Relaxed structures: Sr3Pd7Si2

In Sr3Pd7Si2, one Si atom in 6 was replaced by Ga, As or Bi. All runs used one cell of 36 atoms, in which the atoms and the lattice relaxed.

Sr3Pd7Si2 (C2/m), relaxed in r2SCAN:
{"group": "C2/m", "cell": {"a": 9.918, "b": 5.729, "c": 8.804, "beta": 112.18}, "sites": [["Pd", "2d", 0, 0.5, 0.5], ["Pd", "4i", 0.0705, 0.5, 0.2152], ["Pd", "8j", 0.1778, 0.2523, 0.7861], ["Si", "4i", 0.1674, 0.5, 0.0047], ["Sr", "2a", 0, 0, 0], ["Sr", "4i", 0.1424, 0, 0.4272]]}

Ga substituting for Si in Sr3Pd7Si2 (C2/m), 1 in 6, relaxed in r2SCAN:
36
Lattice="-2.8643 -1.6537 -8.2044 8.568 4.9467 0.0115 8.5706 -4.9512 0.0058" pbc="T T T"
Sr 2.845 -1.669 -8.194
Sr 8.548 -1.653 -8.188
Si 11.426 -0.092 -8.153
Si 0.066 0.038 -8.155
Si 5.636 0.044 -8.159
Pd 4.286 -4.13 -6.46
Pd 7.127 -4.113 -6.466
Pd 0.005 -1.669 -6.472
Pd 5.69 -1.66 -6.47
Pd 7.136 0.825 -6.454
Pd 9.978 0.806 -6.464
Pd 11.42 -1.659 -6.32
Pd 1.421 0.821 -6.332
Pd 4.276 0.822 -6.326
Sr 2.852 -1.668 -4.687
Sr 8.553 -1.647 -4.681
Sr 5.719 3.302 -4.727
Pd 5.709 -3.277 -4.124
Pd 2.829 1.633 -4.062
Pd 8.587 1.631 -4.119
Sr -0.003 -0.001 -3.501
Sr 5.709 -0.004 -3.486
Sr 11.422 -0.005 -3.48
Pd 14.286 0.022 -1.844
Pd 4.266 2.463 -1.833
Pd 7.165 2.462 -1.85
Pd 4.301 -2.498 -1.735
Pd 7.125 -2.492 -1.745
Pd 10.018 -2.48 -1.717
Pd 2.864 0.018 -1.723
Pd 8.558 0.022 -1.73
Pd 9.975 2.465 -1.74
Si 2.85 -1.662 -0.039
Si 8.556 -1.652 -0.034
Sr 0.019 0.011 -0.014
Ga 5.719 3.302 -0.014

Ga substituting for Si in Sr3Pd7Si2 (C2/m), 1 in 6, relaxed in PBEsol:
36
Lattice="-2.8248 -1.6309 -8.1743 8.4571 4.8827 0.0081 8.4587 -4.8856 0.0041" pbc="T T T"
Sr 2.81 -1.642 -8.167
Sr 8.442 -1.631 -8.163
Si 11.279 -0.078 -8.132
Si 0.058 0.033 -8.133
Si 5.573 0.039 -8.136
Pd 4.231 -4.07 -6.413
Pd 7.034 -4.061 -6.419
Pd 0.002 -1.646 -6.423
Pd 5.623 -1.638 -6.422
Pd 7.049 0.814 -6.409
Pd 9.852 0.803 -6.418
Pd 11.273 -1.632 -6.289
Pd 1.402 0.809 -6.299
Pd 4.225 0.811 -6.293
Sr 2.816 -1.642 -4.68
Sr 8.444 -1.625 -4.675
Sr 5.645 3.259 -4.714
Pd 5.636 -3.234 -4.108
Pd 2.795 1.613 -4.054
Pd 8.476 1.612 -4.104
Sr -0.002 -0.001 -3.481
Sr 5.636 -0.003 -3.469
Sr 11.275 -0.003 -3.465
Pd 14.1 0.023 -1.852
Pd 7.071 2.431 -1.856
Pd 4.244 -2.459 -1.756
Pd 7.033 -2.455 -1.765
Pd 8.451 0.02 -1.752
Pd 4.211 2.431 -1.841
Pd 9.85 2.433 -1.761
Pd 9.884 -2.448 -1.741
Pd 2.824 0.016 -1.745
Si 2.814 -1.639 -0.036
Si 8.447 -1.629 -0.032
Sr 0.015 0.008 -0.011
Ga 5.644 3.259 -0.011

As substituting for Si in Sr3Pd7Si2 (C2/m), 1 in 6, relaxed in r2SCAN:
36
Lattice="-2.8736 -1.6591 -8.1777 8.6048 4.968 0.0074 8.6039 -4.9665 0.0037" pbc="T T T"
Sr 8.62 -1.671 -8.167
Sr 2.862 -1.634 -8.171
Si 2.877 -4.95 -8.139
Si -0.022 -0.013 -8.14
Si 5.755 0 -8.135
Pd 4.31 -4.13 -6.415
Pd 7.144 -4.139 -6.423
Pd -0.013 -1.678 -6.427
Pd 5.739 -1.678 -6.436
Pd 11.469 -1.623 -6.357
Pd 1.4 0.808 -6.365
Pd 4.328 0.809 -6.361
Pd 7.182 0.831 -6.411
Pd 10.02 0.843 -6.432
Sr 2.867 -1.657 -4.681
Sr 8.602 -1.655 -4.677
Sr 5.73 3.308 -4.686
Pd 5.732 -3.299 -4.091
Pd 2.855 1.648 -4.071
Pd 8.613 1.647 -4.088
Sr -0.001 -0.001 -3.498
Sr 5.737 -0.009 -3.49
Sr 11.465 0.006 -3.486
Pd 7.157 -2.48 -1.756
Pd 14.342 0.055 -1.802
Pd 4.259 2.459 -1.8
Pd 7.218 2.458 -1.805
Pd 10.034 2.472 -1.752
Pd 4.317 -2.48 -1.735
Pd 10.039 -2.497 -1.737
Pd 2.856 0.008 -1.741
Pd 8.615 0.012 -1.731
Si 2.855 -1.66 -0.035
Si 8.594 -1.664 -0.031
As 5.739 3.314 -0.039
Sr 8.585 4.957 0.004

As substituting for Si in Sr3Pd7Si2 (C2/m), 1 in 6, relaxed in PBEsol:
36
Lattice="-2.8359 -1.6373 -8.1459 8.4922 4.903 0.0072 8.491 -4.9009 0.0036" pbc="T T T"
Si 2.837 -4.891 -8.112
Sr 2.825 -1.619 -8.139
Sr 8.501 -1.645 -8.135
Si -0.015 -0.009 -8.112
Si 5.673 0.002 -8.108
Pd 4.252 -4.076 -6.37
Pd 7.052 -4.084 -6.378
Pd -0.012 -1.654 -6.382
Pd 5.662 -1.654 -6.386
Pd 7.087 0.819 -6.366
Pd 9.889 0.83 -6.382
Pd 11.318 -1.609 -6.316
Pd 1.389 0.802 -6.324
Pd 4.264 0.803 -6.319
Sr 2.829 -1.636 -4.669
Sr 8.489 -1.633 -4.665
Sr 5.657 3.266 -4.675
Pd 5.657 -3.257 -4.076
Pd 2.818 1.627 -4.054
Pd 8.499 1.627 -4.072
Sr -0.001 -0.001 -3.476
Sr 5.66 -0.006 -3.47
Sr 11.316 0.004 -3.466
Pd 9.908 -2.462 -1.751
Pd 4.259 -2.449 -1.754
Pd 7.063 -2.449 -1.77
Pd 2.821 0.008 -1.754
Pd 8.5 0.012 -1.75
Pd 14.153 0.047 -1.812
Pd 4.21 2.431 -1.81
Pd 7.116 2.43 -1.816
Pd 9.902 2.44 -1.766
Si 2.819 -1.64 -0.031
Si 8.48 -1.639 -0.027
As 5.666 3.271 -0.033
Sr 8.479 4.895 0.005

Bi substituting for Si in Sr3Pd7Si2 (C2/m), 1 in 6, relaxed in r2SCAN:
36
Lattice="-2.895 -1.6715 -8.2476 8.6606 5.0002 0.0114 8.6512 -4.9838 0.0057" pbc="T T T"
Sr 2.865 -1.757 -8.221
Sr 8.562 -1.624 -8.216
Si 11.553 -0.098 -8.2
Si 0.068 0.039 -8.208
Si 5.682 0.07 -8.205
Pd 4.33 -4.16 -6.515
Pd 7.184 -4.139 -6.525
Pd -0.002 -1.693 -6.531
Pd 5.748 -1.672 -6.548
Pd 7.213 0.846 -6.51
Pd 10.077 0.83 -6.542
Pd 11.532 -1.555 -6.191
Pd 1.339 0.773 -6.249
Pd 4.41 0.781 -6.197
Sr 5.781 3.337 -4.765
Sr 2.886 -1.678 -4.692
Sr 8.641 -1.645 -4.686
Pd 5.762 -3.252 -4.191
Pd 8.715 1.632 -4.185
Pd 2.811 1.623 -4.067
Sr -0.017 -0.01 -3.515
Sr 5.787 -0.015 -3.487
Sr 11.532 0.035 -3.481
Pd 14.429 0.12 -1.992
Pd 7.309 2.452 -1.998
Pd 4.249 2.453 -1.944
Pd 4.345 -2.504 -1.718
Pd 7.195 -2.497 -1.748
Pd 10.105 -2.493 -1.706
Pd 2.884 0.014 -1.712
Pd 8.655 0.032 -1.713
Pd 10.086 2.495 -1.742
Si 8.632 -1.66 -0.04
Sr 0.096 0.055 -0.016
Si 11.53 3.321 -0.035
Bi 5.804 3.351 0.001

Bi substituting for Si in Sr3Pd7Si2 (C2/m), 1 in 6, relaxed in PBEsol:
36
Lattice="-2.8545 -1.648 -8.217 8.5431 4.9324 0.0095 8.5355 -4.9192 0.0048" pbc="T T T"
Sr 2.828 -1.732 -8.196
Sr 8.45 -1.604 -8.191
Si 11.399 -0.088 -8.177
Si 0.065 0.038 -8.182
Si 5.616 0.064 -8.182
Bi 2.872 1.658 -8.209
Pd 4.271 -4.098 -6.465
Pd 7.086 -4.088 -6.478
Pd -0.005 -1.671 -6.482
Pd 5.678 -1.652 -6.495
Pd 7.122 0.828 -6.46
Pd 9.944 0.824 -6.491
Pd 11.378 -1.542 -6.164
Pd 1.329 0.767 -6.217
Pd 4.346 0.773 -6.168
Sr 5.706 3.294 -4.752
Sr 2.846 -1.659 -4.686
Sr 8.522 -1.626 -4.681
Pd 5.685 -3.212 -4.17
Pd 8.597 1.61 -4.165
Pd 2.776 1.602 -4.051
Sr -0.014 -0.008 -3.493
Sr 5.706 -0.012 -3.471
Sr 11.377 0.028 -3.466
Pd 14.233 0.105 -1.993
Pd 7.2 2.422 -1.998
Pd 4.201 2.425 -1.948
Pd 7.098 -2.463 -1.769
Pd 9.951 2.459 -1.765
Pd 4.286 -2.468 -1.744
Pd 9.968 -2.462 -1.725
Pd 2.844 0.012 -1.73
Pd 8.541 0.027 -1.739
Si 8.513 -1.638 -0.038
Sr 0.094 0.054 -0.013
Si 11.374 3.272 -0.033
